Relaxed structures from a DFT study of interstitial O in a stack of amorphous Al2O3 between Pt(111) electrodes

They can include metastable forms and reference structures, such as a clean host or a free molecule. Learned potentials proposed many of the starting structures, and made any amorphous part.

A periodic cell (Al58O88Pt75), relaxed in r2SCAN:
221
Lattice="10.0476 0 0 0.3865 10.0402 0 0.6893 0.0438 27.5804" pbc="T T T"
Pt 5.826 3.058 0.042
Pt 8.685 3.82 0.023
Pt 10.186 9.19 0.029
Pt 7.872 1.109 0.091
Pt 0.504 1.773 0.102
Pt 3.118 2.477 0.115
Pt 1.285 4.47 0.059
Pt 6.632 5.788 0.062
Pt 2.032 7.172 0.066
Pt 4.684 7.828 0.167
Pt 8.201 5.358 2.245
Pt 6.578 0.005 2.269
Pt 7.434 2.689 2.305
Pt 5.464 4.667 2.282
Pt 6.239 7.365 2.304
Pt 8.933 8.052 2.264
Pt 9.355 0.664 2.379
Pt 2.015 1.346 2.443
Pt 4.713 2.016 2.375
Pt 10.15 3.341 2.36
Pt 2.784 4.011 2.41
Pt 0.831 6.027 2.365
Pt 3.514 6.676 2.39
Pt 1.601 8.712 2.387
Pt 4.272 9.395 2.404
Pt 7.012 4.203 4.539
Pt 7.766 6.899 4.494
Pt 8.546 9.596 4.539
Pt 6.255 1.541 4.608
Pt 9.001 2.228 4.592
Pt 4.313 3.561 4.64
Pt 9.706 4.912 4.575
Pt 2.347 5.617 4.622
Pt 5.061 6.26 4.559
Pt 10.444 7.611 4.596
Pt 5.845 8.941 4.587
Pt 0.859 0.25 4.679
Pt 3.549 0.905 4.727
Pt 3.117 8.291 4.68
Pt 1.637 2.914 4.751
Pt 6.591 5.806 6.721
Pt 7.826 1.121 6.829
Pt 8.577 3.769 6.78
Pt 3.883 5.154 6.819
Pt 9.291 6.512 6.812
Pt 7.399 8.526 6.771
Pt 5.84 3.096 6.858
Pt 1.207 4.521 6.891
Pt 1.928 7.193 6.917
Pt 4.707 7.857 6.859
Pt 10.113 9.209 6.852
Pt 5.099 0.468 6.993
Pt 0.509 1.819 7.026
Pt 2.741 9.834 7.038
Pt 3.183 2.423 7.108
Pt 8.118 5.332 8.992
Pt 6.235 7.347 9.028
Pt 8.959 8.003 9.015
Pt 7.346 2.723 9.12
Pt 5.452 4.717 9.055
Pt 3.541 6.76 9.108
Pt 6.482 0.07 9.23
Pt 9.374 0.862 9.196
Pt 10.04 3.459 9.219
Pt 2.743 4.137 9.211
Pt 0.808 6.075 9.186
Pt 4.211 9.446 9.244
Pt 1.586 8.858 9.307
Pt 4.647 2.125 9.449
Pt 1.98 1.546 9.553
O 8.583 9.596 10.247
O 6.611 7.255 11.07
Al 3.531 5.51 11.265
O 10.289 6.108 11.337
Al 9.267 4.646 11.355
O 1.27 8.878 11.381
Al 6.443 8.95 11.395
O 4.955 2.191 11.551
O 2.097 1.452 11.657
O 7.558 4.635 11.927
O 4.809 9.376 11.914
O 5.119 4.978 11.97
Al 6.384 3.238 12.11
Al 1.292 7.264 12.105
O 2.714 4.252 12.239
O 3.034 7 12.167
O 10.033 3.474 12.41
Al 6.542 6.141 12.428
Al 1.019 0.229 12.535
O 7.681 2.028 12.456
Al 3.904 1.019 12.559
O 7.542 9.128 12.752
Al 1.609 3.181 13.145
Al 4.027 8.2 13.138
Al 4.17 4.051 13.28
O 9.886 9.745 13.329
Al 7.088 0.694 13.459
O 5.453 7.143 13.502
O 3.009 9.901 13.489
Al 9.02 2.549 13.588
O 8.015 6.534 13.569
Al 8.898 8.135 13.551
O 5.717 3.369 13.824
O 0.669 7.403 13.774
O 5.413 0.832 13.904
O 0.742 1.692 13.949
O 3.31 2.347 13.9
O 3.87 5.2 14.531
O 8.763 3.857 14.745
O 8.112 1.343 14.823
O 1.444 4.1 14.754
O 3.453 7.783 14.861
Al 2.223 0.905 15.03
Al 7.974 5.418 14.952
Al 5.061 2.17 15.079
Al 1.733 7.942 15.117
Al 9.391 0.061 15.153
Al 4.933 6.637 15.191
O 8.654 8.659 15.25
O 1.423 9.616 15.485
O 6.376 5.471 15.711
Al 2.832 4.598 15.826
O 3.95 0.831 15.983
Al 10.151 4.177 15.971
O 9.245 5.781 16.133
O 5.877 8.083 16.107
O 6.32 2.728 16.449
O 4.026 3.336 16.435
Al 7.507 8.643 16.553
O 1.807 1.67 16.711
Al 7.889 1.961 16.836
O 4.056 5.882 16.783
O 1.419 7.261 16.751
O 9.08 0.527 16.885
Al 5.505 4.421 16.877
Al 5.009 9.474 16.863
O 1.549 4.532 17.106
O 9.441 2.972 17.172
Al 9.848 6.814 17.378
O 6.729 10.006 17.416
Al 3.352 2.01 17.512
Al 10.375 1.459 17.571
Al 2.978 6.977 17.615
O 3.736 8.567 17.745
O 8.572 8.001 17.826
O 4.274 0.656 18.528
O 5.807 4.828 18.623
O 7.597 1.945 18.709
O 9.993 5.829 18.796
Al 1.485 4.621 18.851
Al 6.123 0.94 19.033
O 2.91 2.891 19.012
O 2.564 6.055 19.063
O 10.379 1.188 19.309
Al 8.114 8.419 19.5
Al 3.887 9.192 19.452
Al 9.081 2.516 19.815
Al 5.766 6.249 19.823
O 7.444 6.811 19.859
O 2.178 8.665 19.947
Al 6.324 3.735 19.961
O 4.56 7.507 19.964
O 10.575 3.73 20.097
O 8.048 4.005 20.128
Al 8.85 5.58 20.105
O 5.403 2.271 20.171
O 7.01 9.693 20.201
O 9.398 9.087 20.434
Al 3.609 2.059 20.452
Al 0.904 9.847 20.479
Al 2.779 6.976 20.579
O 3.572 0.254 20.933
O 5.753 5.024 21.15
O 8.65 1.611 21.292
O 2.256 5.519 21.531
O 9.522 6.152 21.541
Al 7.739 0.082 21.654
Al 1.269 4.018 21.703
O 2.657 2.789 21.772
O 1.115 0.076 22.16
O 3.17 7.651 22.217
Al 3.143 9.398 22.273
O 10.021 3.441 22.802
Al 8.905 7.036 22.849
O 8.644 8.851 22.835
Al 8.509 2.389 22.91
Al 6.15 5.195 22.882
O 7.039 1.151 23.097
Al 2.896 6.051 23.145
O 7.128 6.702 23.182
O 7.413 3.94 23.343
Al 3.078 2.885 23.516
O 4.724 2.681 23.634
O 4.609 5.598 23.733
O 2.162 4.436 23.779
Al 1.078 0.526 23.978
O 9.363 1.192 24.044
O 3.314 9.876 23.96
O 9.869 6.642 24.22
Al 5.967 1.8 24.389
Al 10.766 3.578 24.418
Al 9.071 9.613 24.398
O 1.76 2.107 24.46
O 2.588 6.859 24.734
Al 6.897 7.397 24.833
O 10.778 9.128 24.815
Al 7.761 4.232 25.098
O 5.185 7.865 25.064
Al 0.965 7.392 25.267
Al 4.387 9.488 25.324
O 5.384 0.505 25.416
Al 4.193 6.36 25.382
O 7.969 8.668 25.397
O 9.436 3.899 25.469
O 6.79 2.861 25.579
O 7.12 5.8 25.564
Pt 4.561 5.197 27.508
Pt 10.149 6.57 27.533
Pt 8.165 8.547 27.537
Pt 5.775 0.483 27.577
Pt 3.457 9.887 27.563

A periodic cell (Al58O88Pt75), relaxed in r2SCAN:
221
Lattice="10.0476 0 0 0.3865 10.0402 0 0.6893 0.0438 27.5804" pbc="T T T"
Pt 5.768 3.076 0.027
Pt 8.627 3.829 0.022
Pt 10.131 9.206 0.022
Pt 7.817 1.125 0.076
Pt 0.443 1.787 0.097
Pt 3.056 2.491 0.106
Pt 1.224 4.483 0.062
Pt 6.577 5.804 0.057
Pt 1.967 7.182 0.053
Pt 4.62 7.836 0.154
Pt 6.497 0.02 2.241
Pt 8.134 5.377 2.248
Pt 4.626 2.04 2.348
Pt 7.363 2.714 2.288
Pt 5.387 4.684 2.269
Pt 6.165 7.374 2.296
Pt 8.862 8.069 2.264
Pt 9.268 0.685 2.376
Pt 1.916 1.365 2.428
Pt 10.075 3.364 2.371
Pt 2.696 4.025 2.42
Pt 0.757 6.049 2.366
Pt 3.437 6.69 2.383
Pt 1.521 8.732 2.37
Pt 4.187 9.416 2.369
Pt 6.164 1.573 4.55
Pt 6.923 4.23 4.521
Pt 7.678 6.919 4.496
Pt 5.74 8.958 4.548
Pt 8.447 9.616 4.523
Pt 8.913 2.264 4.59
Pt 4.21 3.583 4.635
Pt 9.624 4.953 4.591
Pt 2.258 5.636 4.619
Pt 4.968 6.274 4.557
Pt 10.355 7.642 4.604
Pt 0.755 0.267 4.673
Pt 3.438 0.937 4.68
Pt 3.027 8.313 4.658
Pt 1.541 2.919 4.796
Pt 6.477 5.821 6.716
Pt 7.274 8.553 6.735
Pt 7.705 1.165 6.779
Pt 5.716 3.13 6.826
Pt 8.465 3.811 6.776
Pt 3.766 5.172 6.824
Pt 9.181 6.562 6.843
Pt 4.978 0.499 6.883
Pt 1.095 4.556 6.9
Pt 1.826 7.227 6.901
Pt 4.598 7.879 6.853
Pt 10.001 9.248 6.862
Pt 0.386 1.851 7.048
Pt 2.63 9.87 7.005
Pt 3.088 2.432 7.177
Pt 7.962 5.365 8.99
Pt 6.08 7.387 9.031
Pt 8.783 8.082 8.998
Pt 6.312 0.141 9.053
Pt 7.182 2.769 9.09
Pt 5.292 4.743 9.066
Pt 3.407 6.813 9.104
Pt 9.177 0.887 9.162
Pt 9.876 3.509 9.234
Pt 2.587 4.193 9.226
Pt 0.666 6.145 9.176
Pt 4.07 9.501 9.217
Pt 1.445 8.924 9.296
Pt 4.467 2.151 9.499
Pt 1.783 1.622 9.589
O 8.155 9.555 10.406
O 6.659 7.206 11.053
Al 3.585 5.47 11.246
O 10.285 6.138 11.326
Al 9.303 4.648 11.386
O 1.266 8.879 11.377
Al 6.708 8.904 11.406
O 1.744 1.61 11.645
O 5.011 2.142 11.59
O 7.589 4.593 11.909
O 5.047 9.35 11.946
O 5.16 4.938 11.961
Al 6.454 3.178 12.132
O 3.101 6.998 12.111
Al 1.35 7.258 12.075
O 2.759 4.229 12.23
Al 6.595 6.092 12.417
Al 1.026 0.226 12.535
O 7.761 1.978 12.513
O 10.041 3.538 12.492
Al 4.203 0.925 12.712
O 7.607 9.018 12.906
Al 1.642 3.102 13.05
Al 4.144 8.161 13.08
Al 4.214 4.006 13.273
O 9.915 9.728 13.366
O 3.114 9.922 13.377
Al 7.253 0.614 13.524
O 5.526 7.073 13.493
Al 9.092 2.54 13.641
O 8.098 6.463 13.578
Al 8.994 8.058 13.617
O 5.779 3.355 13.838
O 0.761 7.38 13.761
O 3.394 2.288 13.88
O 5.572 0.814 13.984
O 0.78 1.669 13.992
O 3.923 5.173 14.517
O 1.514 4.031 14.748
O 8.799 3.81 14.817
O 3.55 7.785 14.811
O 8.198 1.31 14.903
Al 2.311 0.925 14.994
Al 8.035 5.382 14.981
Al 5.185 2.177 15.134
Al 1.837 7.918 15.097
Al 9.506 0.034 15.195
Al 4.998 6.608 15.177
O 8.794 8.598 15.316
O 1.554 9.598 15.437
O 6.438 5.454 15.729
Al 2.889 4.563 15.806
O 4.034 0.822 15.977
Al 10.231 4.151 15.978
O 9.326 5.763 16.137
O 5.956 8.066 16.087
O 4.106 3.322 16.437
O 6.407 2.722 16.486
Al 7.58 8.614 16.565
O 1.889 1.65 16.71
O 1.499 7.254 16.735
Al 7.987 1.935 16.845
O 4.122 5.872 16.767
Al 5.083 9.453 16.846
O 9.209 0.495 16.922
Al 5.563 4.425 16.899
O 1.625 4.526 17.104
O 9.528 2.958 17.209
Al 9.922 6.814 17.371
O 6.797 9.983 17.415
Al 3.426 1.995 17.513
Al 10.476 1.46 17.602
Al 3.049 6.961 17.611
O 3.815 8.55 17.74
O 8.631 7.976 17.847
O 4.339 0.648 18.527
O 5.85 4.834 18.64
O 7.677 1.901 18.71
O 10.068 5.836 18.798
Al 1.552 4.611 18.851
Al 6.187 0.929 19.029
O 2.962 2.886 19.007
O 2.64 6.043 19.06
O 10.455 1.192 19.34
Al 3.947 9.189 19.448
Al 8.168 8.403 19.512
Al 9.127 2.506 19.813
Al 5.821 6.253 19.839
O 7.503 6.797 19.877
O 2.232 8.66 19.936
Al 6.361 3.741 19.98
O 4.618 7.512 19.975
O 10.614 3.742 20.097
O 8.089 3.997 20.114
Al 8.92 5.56 20.101
O 5.455 2.267 20.165
O 7.055 9.677 20.203
O 9.448 9.086 20.44
Al 3.653 2.058 20.455
Al 0.957 9.836 20.479
Al 2.834 6.976 20.573
O 3.612 0.254 20.933
O 5.784 5.023 21.16
O 8.673 1.612 21.293
O 2.292 5.523 21.522
O 9.564 6.128 21.556
Al 7.779 0.075 21.651
Al 1.295 4.029 21.71
O 2.682 2.791 21.763
O 1.149 0.067 22.161
O 3.21 7.651 22.215
Al 3.179 9.398 22.273
O 10.04 3.438 22.799
O 8.672 8.841 22.832
Al 8.532 2.387 22.91
Al 6.169 5.19 22.89
Al 8.928 7.025 22.85
O 7.067 1.139 23.105
Al 2.918 6.053 23.139
O 7.147 6.7 23.177
O 7.431 3.935 23.343
Al 3.096 2.884 23.506
O 4.744 2.678 23.608
O 4.625 5.593 23.735
O 2.172 4.436 23.762
Al 1.1 0.52 23.976
O 9.388 1.19 24.041
O 3.329 9.873 23.96
O 9.873 6.639 24.238
Al 5.979 1.799 24.378
Al 10.78 3.574 24.418
Al 9.083 9.614 24.393
O 1.781 2.107 24.455
O 2.597 6.857 24.725
Al 6.905 7.397 24.824
O 10.789 9.127 24.817
Al 7.767 4.232 25.099
O 5.192 7.865 25.058
Al 0.977 7.392 25.274
Al 4.39 9.485 25.328
O 5.376 0.515 25.409
Al 4.201 6.361 25.378
O 7.966 8.677 25.386
O 9.443 3.897 25.464
O 6.78 2.869 25.574
O 7.108 5.797 25.555
Pt 4.503 5.204 27.508
Pt 10.086 6.583 27.537
Pt 8.109 8.568 27.529
Pt 3.403 9.903 27.541
Pt 5.726 0.497 27.556

A periodic cell (Al58O88Pt75), relaxed in r2SCAN:
221
Lattice="10.0476 0 0 0.3865 10.0402 0 0.6893 0.0438 27.5804" pbc="T T T"
Pt 5.817 3.049 0.04
Pt 8.681 3.819 0.014
Pt 1.274 4.462 0.033
Pt 10.183 9.184 0.035
Pt 7.868 1.11 0.085
Pt 0.501 1.777 0.095
Pt 3.109 2.474 0.1
Pt 6.619 5.778 0.061
Pt 2.022 7.166 0.063
Pt 4.677 7.825 0.159
Pt 8.174 5.346 2.236
Pt 7.403 2.679 2.306
Pt 5.431 4.655 2.283
Pt 0.818 6.013 2.349
Pt 6.213 7.352 2.306
Pt 8.913 8.036 2.255
Pt 6.942 10.038 2.251
Pt 9.334 0.656 2.366
Pt 1.99 1.328 2.432
Pt 4.683 2.006 2.361
Pt 10.118 3.338 2.354
Pt 2.744 3.998 2.405
Pt 3.499 6.663 2.384
Pt 1.582 8.695 2.393
Pt 4.254 9.382 2.394
Pt 6.977 4.184 4.541
Pt 7.744 6.878 4.484
Pt 8.519 9.573 4.521
Pt 6.216 1.528 4.599
Pt 8.962 2.217 4.575
Pt 4.286 3.538 4.64
Pt 9.681 4.895 4.559
Pt 2.322 5.599 4.621
Pt 5.041 6.236 4.564
Pt 10.422 7.598 4.595
Pt 5.827 8.924 4.571
Pt 0.812 0.23 4.672
Pt 3.498 0.889 4.695
Pt 1.603 2.906 4.737
Pt 3.089 8.272 4.683
Pt 6.6 5.779 6.729
Pt 7.799 1.099 6.792
Pt 8.566 3.736 6.787
Pt 3.876 5.141 6.809
Pt 9.289 6.463 6.767
Pt 4.69 7.832 6.841
Pt 7.381 8.497 6.761
Pt 5.063 0.447 6.925
Pt 5.833 3.07 6.889
Pt 1.192 4.496 6.914
Pt 1.914 7.164 6.922
Pt 10.096 9.18 6.866
Pt 0.486 1.806 6.982
Pt 2.718 9.813 7.038
Pt 3.16 2.409 7.088
Pt 5.451 4.721 9.045
Pt 8.176 5.325 8.99
Pt 6.272 7.328 9.028
Pt 8.922 8.031 9.012
Pt 9.308 0.575 9.118
Pt 7.271 2.701 9.114
Pt 3.566 6.758 9.117
Pt 10.204 3.516 9.241
Pt 2.8 4.142 9.201
Pt 0.842 6.182 9.201
Pt 4.332 9.423 9.202
Pt 7 10.034 9.191
Pt 1.66 8.841 9.343
Pt 4.686 2.08 9.436
Pt 2.043 1.501 9.499
O 8.945 2.229 10.178
O 6.581 7.252 11.075
Al 3.552 5.524 11.274
Al 6.466 8.971 11.339
Al 9.285 4.711 11.391
O 10.294 6.165 11.354
O 1.289 8.891 11.4
O 4.975 2.184 11.545
O 2.118 1.438 11.62
O 7.566 4.648 11.914
O 4.844 9.388 11.925
O 5.132 4.977 11.982
Al 6.391 3.246 12.12
Al 1.324 7.285 12.132
O 2.723 4.27 12.246
O 3.061 7.013 12.184
O 10.042 3.54 12.446
Al 6.552 6.149 12.435
Al 1.042 0.255 12.538
Al 3.908 1.025 12.54
O 7.68 2.055 12.505
O 7.608 9.152 12.671
Al 4.064 8.218 13.143
Al 1.612 3.225 13.169
Al 4.177 4.062 13.293
O 9.912 9.762 13.339
Al 7.115 0.689 13.463
O 5.478 7.149 13.515
Al 8.922 8.147 13.541
O 3.027 9.919 13.491
Al 9.03 2.576 13.602
O 8.04 6.542 13.566
O 5.72 3.377 13.832
O 0.692 7.42 13.796
O 5.444 0.822 13.925
O 0.763 1.719 13.933
O 3.323 2.358 13.899
O 3.879 5.218 14.537
O 8.137 1.355 14.841
O 8.775 3.872 14.773
O 1.459 4.121 14.774
O 3.483 7.811 14.871
Al 2.242 0.93 15.026
Al 7.996 5.439 14.965
Al 5.085 2.17 15.081
Al 1.762 7.966 15.131
Al 9.403 0.069 15.162
Al 4.951 6.646 15.197
O 8.64 8.685 15.232
O 1.44 9.641 15.491
O 6.395 5.48 15.716
Al 2.85 4.621 15.841
O 3.959 0.846 15.989
Al 10.168 4.194 15.995
O 9.267 5.803 16.147
O 5.894 8.085 16.104
O 4.042 3.352 16.442
O 6.335 2.734 16.454
Al 7.516 8.655 16.559
O 1.817 1.691 16.713
Al 7.91 1.976 16.834
O 4.073 5.899 16.786
O 1.444 7.283 16.763
Al 5.015 9.472 16.842
O 9.091 0.526 16.898
Al 5.526 4.428 16.881
O 1.567 4.549 17.12
O 9.458 2.978 17.184
Al 9.877 6.824 17.398
O 6.713 10 17.434
Al 3.36 2.033 17.516
Al 10.389 1.461 17.576
Al 3 6.99 17.629
O 8.59 8.013 17.823
O 3.759 8.584 17.753
O 4.257 0.705 18.554
O 5.821 4.844 18.625
O 7.609 1.945 18.707
O 10.028 5.848 18.815
Al 1.556 4.586 18.871
Al 6.128 0.954 19.037
O 2.904 2.945 19.012
O 2.602 6.055 19.069
O 10.398 1.195 19.315
Al 8.125 8.426 19.498
Al 3.901 9.21 19.459
Al 9.09 2.523 19.817
Al 5.784 6.266 19.827
O 7.466 6.818 19.864
O 2.192 8.672 19.947
Al 6.332 3.753 19.966
O 4.58 7.527 19.97
O 10.579 3.74 20.106
O 8.057 4.012 20.125
Al 8.881 5.578 20.108
O 5.409 2.291 20.173
O 7.017 9.701 20.201
Al 3.613 2.069 20.443
O 9.407 9.092 20.435
Al 0.913 9.85 20.481
Al 2.797 6.985 20.579
O 3.578 0.265 20.944
O 5.758 5.039 21.151
O 8.654 1.615 21.291
O 2.262 5.529 21.528
O 9.531 6.133 21.563
Al 7.745 0.085 21.653
Al 1.262 4.037 21.718
O 2.654 2.797 21.763
O 1.118 0.075 22.164
O 3.182 7.656 22.22
Al 3.149 9.404 22.279
O 10.014 3.441 22.808
O 8.646 8.85 22.834
Al 8.507 2.389 22.911
Al 6.148 5.199 22.883
Al 8.902 7.034 22.854
O 7.039 1.152 23.094
Al 2.899 6.055 23.142
O 7.124 6.707 23.184
O 7.406 3.94 23.342
Al 3.073 2.885 23.505
O 4.718 2.679 23.63
O 4.606 5.596 23.735
O 2.151 4.438 23.762
Al 1.076 0.526 23.98
O 9.361 1.189 24.045
O 3.309 9.876 23.966
O 9.857 6.646 24.234
Al 5.962 1.798 24.383
Al 10.763 3.578 24.423
Al 9.069 9.609 24.398
O 1.759 2.109 24.457
O 2.583 6.857 24.731
Al 6.891 7.395 24.835
O 10.776 9.129 24.82
Al 7.75 4.23 25.096
O 5.179 7.861 25.071
Al 0.964 7.393 25.271
Al 4.382 9.487 25.328
O 5.38 0.502 25.408
Al 4.185 6.357 25.384
O 7.962 8.668 25.396
O 9.425 3.894 25.467
O 6.78 2.858 25.576
O 7.105 5.796 25.561
Pt 4.553 5.189 27.505
Pt 10.137 6.561 27.528
Pt 8.165 8.54 27.533
Pt 5.776 0.477 27.563
Pt 3.452 9.883 27.564

A periodic cell (Al58O88Pt75), relaxed in r2SCAN:
221
Lattice="10.0476 0 0 0.3865 10.0402 0 0.6893 0.0438 27.5804" pbc="T T T"
Pt 5.801 3.06 0.03
Pt 8.667 3.839 0.03
Pt 7.848 1.124 0.116
Pt 0.481 1.79 0.135
Pt 3.082 2.493 0.111
Pt 1.265 4.482 0.071
Pt 6.605 5.782 0.06
Pt 2.013 7.181 0.058
Pt 10.166 9.202 0.052
Pt 4.665 7.835 0.158
Pt 8.179 5.361 2.241
Pt 6.559 0.003 2.28
Pt 4.694 2.013 2.345
Pt 7.414 2.687 2.321
Pt 5.443 4.663 2.277
Pt 6.206 7.359 2.304
Pt 8.902 8.062 2.268
Pt 9.33 0.671 2.421
Pt 10.116 3.344 2.398
Pt 2.751 3.999 2.424
Pt 0.803 6.037 2.359
Pt 3.484 6.669 2.386
Pt 1.573 8.72 2.39
Pt 4.252 9.393 2.385
Pt 1.987 1.341 2.469
Pt 7.007 4.199 4.535
Pt 7.739 6.902 4.485
Pt 6.249 1.536 4.614
Pt 4.298 3.554 4.623
Pt 9.679 4.91 4.579
Pt 2.305 5.606 4.615
Pt 5.022 6.244 4.556
Pt 10.415 7.627 4.598
Pt 5.822 8.925 4.575
Pt 8.525 9.594 4.581
Pt 0.827 0.247 4.735
Pt 3.528 0.909 4.693
Pt 8.985 2.211 4.656
Pt 3.082 8.288 4.66
Pt 1.608 2.893 4.795
Pt 6.542 5.804 6.706
Pt 5.804 3.099 6.832
Pt 8.531 3.764 6.799
Pt 3.832 5.151 6.811
Pt 9.244 6.508 6.781
Pt 4.655 7.849 6.844
Pt 7.353 8.521 6.783
Pt 5.063 0.459 6.915
Pt 7.824 1.108 6.899
Pt 1.164 4.526 6.889
Pt 1.883 7.193 6.906
Pt 10.101 9.211 6.915
Pt 2.735 9.832 7.037
Pt 3.188 2.413 7.137
Pt 0.561 1.81 7.165
Pt 5.361 4.702 9.049
Pt 8.02 5.399 8.981
Pt 6.186 7.366 9.029
Pt 8.858 8.132 9.041
Pt 7.226 2.748 9.136
Pt 3.498 6.773 9.106
Pt 6.514 0.077 9.224
Pt 9.066 0.787 9.241
Pt 9.919 3.567 9.17
Pt 2.676 4.173 9.202
Pt 0.726 6.185 9.179
Pt 4.247 9.465 9.206
Pt 1.584 8.827 9.314
Pt 4.519 2.096 9.47
Pt 1.781 1.659 9.796
O 10.135 1.165 10.869
O 6.589 7.243 11.056
Al 3.576 5.505 11.271
O 10.285 6.158 11.319
Al 6.463 8.956 11.343
Al 9.297 4.679 11.374
O 1.377 8.812 11.367
O 5.007 2.18 11.545
O 2.302 1.513 11.756
O 7.585 4.657 11.898
O 4.84 9.371 11.891
O 5.158 4.97 11.97
Al 6.42 3.245 12.096
Al 1.343 7.237 12.138
O 2.759 4.251 12.243
O 3.082 6.973 12.186
Al 0.927 0.31 12.357
O 7.729 2.055 12.441
O 10.085 3.555 12.438
Al 6.561 6.151 12.432
Al 3.972 1.003 12.582
O 7.617 9.14 12.652
Al 4.047 8.225 13.139
Al 1.655 3.188 13.158
Al 4.213 4.042 13.289
O 9.918 9.718 13.315
Al 7.15 0.694 13.416
O 5.48 7.157 13.5
Al 8.932 8.131 13.534
O 3.055 9.898 13.486
Al 9.067 2.574 13.574
O 8.041 6.534 13.562
O 5.765 3.364 13.815
O 0.697 7.377 13.79
O 5.474 0.815 13.894
O 0.758 1.704 13.91
O 3.375 2.357 13.948
O 3.913 5.197 14.532
O 8.154 1.353 14.793
O 8.795 3.862 14.754
O 1.484 4.101 14.76
O 3.481 7.783 14.871
Al 2.242 0.892 14.987
Al 8.009 5.424 14.957
Al 9.414 0.063 15.125
Al 5.095 2.158 15.068
Al 1.762 7.952 15.119
Al 4.963 6.637 15.184
O 8.649 8.677 15.221
O 1.438 9.623 15.485
O 6.41 5.471 15.709
Al 2.87 4.6 15.828
O 3.987 0.827 15.986
Al 10.189 4.184 15.975
O 9.28 5.789 16.137
O 5.91 8.073 16.087
O 6.351 2.724 16.438
O 4.059 3.342 16.451
Al 7.531 8.646 16.549
O 1.83 1.669 16.689
Al 7.927 1.983 16.818
O 4.09 5.887 16.779
O 1.452 7.273 16.758
Al 5.027 9.448 16.831
O 9.087 0.529 16.866
Al 5.535 4.423 16.873
O 1.583 4.542 17.104
O 9.477 2.971 17.175
Al 9.888 6.81 17.39
O 6.712 9.969 17.45
Al 3.368 2.014 17.498
Al 10.4 1.441 17.551
Al 3.009 6.975 17.616
O 8.605 8.005 17.815
O 3.775 8.568 17.753
O 4.255 0.704 18.567
O 5.832 4.835 18.62
O 7.616 1.939 18.694
O 10.038 5.834 18.808
Al 1.572 4.565 18.855
Al 6.134 0.946 19.029
O 2.904 2.933 18.997
O 2.613 6.04 19.062
O 10.401 1.175 19.294
Al 8.129 8.424 19.485
Al 3.911 9.197 19.456
Al 9.099 2.513 19.797
Al 5.791 6.257 19.819
O 7.471 6.814 19.853
O 2.199 8.66 19.943
Al 6.343 3.745 19.959
O 4.586 7.515 19.975
O 10.591 3.721 20.092
O 8.069 4.004 20.118
Al 8.886 5.575 20.098
O 5.42 2.285 20.169
O 7.025 9.697 20.2
Al 3.622 2.05 20.42
O 9.411 9.084 20.431
Al 0.92 9.838 20.468
Al 2.802 6.97 20.572
O 3.586 0.25 20.945
O 5.771 5.032 21.147
O 8.663 1.61 21.281
O 2.266 5.512 21.524
Al 7.755 0.079 21.642
O 9.53 6.131 21.555
Al 1.275 4.014 21.697
O 2.669 2.781 21.753
O 1.121 0.065 22.157
O 3.178 7.642 22.217
Al 3.15 9.389 22.27
O 10.028 3.435 22.799
Al 8.906 7.033 22.846
O 8.65 8.849 22.832
Al 8.518 2.386 22.898
Al 6.156 5.195 22.879
O 7.051 1.151 23.094
Al 2.9 6.043 23.137
O 7.129 6.705 23.185
O 7.422 3.941 23.341
Al 3.085 2.875 23.495
O 4.731 2.685 23.633
O 4.614 5.597 23.733
O 2.168 4.427 23.769
Al 1.082 0.518 23.97
O 9.37 1.19 24.041
O 3.314 9.863 23.961
O 9.854 6.647 24.233
Al 5.976 1.802 24.381
O 1.771 2.098 24.45
Al 10.774 3.565 24.413
Al 9.071 9.613 24.393
O 2.583 6.85 24.729
Al 6.901 7.397 24.835
O 10.777 9.13 24.825
Al 7.774 4.233 25.092
O 5.187 7.863 25.078
Al 0.964 7.393 25.265
Al 4.387 9.491 25.324
O 5.384 0.509 25.41
Al 4.189 6.357 25.376
O 7.962 8.679 25.399
O 9.448 3.893 25.473
O 6.797 2.864 25.576
O 7.124 5.798 25.564
Pt 4.541 5.202 27.509
Pt 10.128 6.584 27.534
Pt 8.147 8.559 27.542
Pt 5.74 0.498 27.568
Pt 3.432 9.901 27.558
